Relaxed structures: P63/mmc Ru(10-11) on Fm-3m LiCl(100)

3 cells of Ru(10-11) on 3 of LiCl(100), with [2-1-1-3] along [001]; the film is strained by +2.0% and −3.5% in the plane and +0.9% along its normal. The learned potential PET-MAD placed the film on the substrate, for up to three pairs of terminations. DFT then relaxed up to 6 Å on each side of the interface, with the rest of the substrate held and the rest of the film rigid, and the same atoms of each slab alone.

The interface (Cl24Li24Ru36), relaxed in r2SCAN+rVV10:
84
Lattice="3.5939 3.5939 0 -7.1879 3.5939 0 0 0 44.8" pbc="T T F"
Cl -3.591 3.591 6.982
Cl 0.003 3.591 6.982
Cl -3.591 7.185 6.982
Li -1.794 1.8 7.158
Li 1.8 1.8 7.158
Li -1.794 5.394 7.158
Li -7.179 3.6 9.523
Li -3.585 3.6 9.523
Li 0.009 3.6 9.523
Cl -1.797 1.794 9.589
Cl -5.391 5.388 9.589
Cl -1.797 5.389 9.589
Cl 0 0 12.107
Li -1.797 1.797 12.107
Li 1.797 1.797 12.107
Cl -3.594 3.594 12.107
Cl 0 3.594 12.107
Li -1.797 5.391 12.107
Li 0 0 14.649
Cl -1.797 1.797 14.649
Cl 1.797 1.797 14.649
Li -3.594 3.594 14.649
Li 0 3.594 14.649
Cl -1.797 5.391 14.649
Cl 0 0 17.19
Li -1.797 1.797 17.19
Li 1.797 1.797 17.19
Cl -3.594 3.594 17.19
Cl 0 3.594 17.19
Li -1.797 5.391 17.19
Li 0 0 19.731
Cl -1.797 1.797 19.731
Cl 1.797 1.797 19.731
Li -3.594 3.594 19.731
Li 0 3.594 19.731
Cl -1.797 5.391 19.731
Cl -7.178 3.598 22.219
Li -1.792 1.829 22.266
Li 1.801 1.805 22.266
Cl -3.605 3.569 22.271
Cl 0.008 3.614 22.262
Li -1.798 5.35 22.254
Li -0.011 0.012 24.641
Cl 1.81 1.82 24.717
Cl -1.743 1.818 24.826
Cl -1.851 5.327 24.818
Li -3.629 3.568 24.906
Li 0.07 3.582 24.9
Ru -1.024 2.305 27.426
Ru -2.205 4.787 27.405
Ru -6.969 3.545 27.549
Ru 1.541 2.185 27.73
Ru -4.41 3.419 27.797
Ru 0.335 4.577 27.779
Ru -2.544 3.007 29.444
Ru 2.238 4.191 29.448
Ru -3.744 5.409 29.447
Ru -0.017 2.882 29.721
Ru -1.197 5.273 29.747
Ru -5.992 4.097 29.783
Ru 1.86 2.434 31.514
Ru -4.124 3.63 31.515
Ru 0.668 4.832 31.519
Ru -1.571 3.527 31.846
Ru -0.381 1.131 31.853
Ru -2.77 5.922 31.852
Ru 0.291 3.08 33.562
Ru -5.699 4.278 33.562
Ru -0.907 5.476 33.562
Ru -1.953 1.782 33.893
Ru 2.839 2.98 33.893
Ru -3.151 4.178 33.893
Ru -0.082 1.337 35.658
Ru -1.28 3.733 35.658
Ru -2.478 6.129 35.658
Ru -3.526 2.421 35.953
Ru 1.265 3.619 35.953
Ru -4.724 4.816 35.953
Ru -1.618 2.027 37.657
Ru 3.174 3.225 37.657
Ru -2.816 4.423 37.657
Ru 0.927 1.888 37.929
Ru -5.063 3.086 37.929
Ru -0.271 4.284 37.929

The strained slab of P63/mmc Ru(10-11) alone (Ru36), relaxed in r2SCAN+rVV10:
36
Lattice="3.5939 3.5939 0 -7.1879 3.5939 0 0 0 24" pbc="T T F"
Ru -0.977 2.373 6.772
Ru -6.967 3.571 6.772
Ru -2.175 4.77 6.772
Ru 1.564 2.214 7.06
Ru -4.426 3.413 7.06
Ru 0.366 4.61 7.06
Ru -2.534 3.035 8.743
Ru 2.258 4.233 8.743
Ru -3.732 5.431 8.743
Ru 0.01 2.908 9.043
Ru -5.98 4.106 9.043
Ru -1.188 5.304 9.043
Ru 1.881 2.459 10.809
Ru -4.109 3.657 10.809
Ru 0.683 4.855 10.809
Ru -0.358 1.155 11.146
Ru -1.556 3.551 11.146
Ru -2.754 5.947 11.146
Ru 0.308 3.107 12.856
Ru -5.681 4.305 12.856
Ru -0.89 5.503 12.856
Ru -1.936 1.809 13.188
Ru 2.856 3.007 13.188
Ru -3.134 4.205 13.188
Ru -0.064 1.365 14.953
Ru -1.262 3.76 14.953
Ru -2.46 6.156 14.953
Ru -3.509 2.447 15.247
Ru 1.283 3.646 15.247
Ru -4.707 4.843 15.247
Ru -1.6 2.054 16.951
Ru 3.192 3.252 16.951
Ru -2.798 4.45 16.951
Ru 0.944 1.915 17.223
Ru -5.046 3.113 17.223
Ru -0.254 4.311 17.223
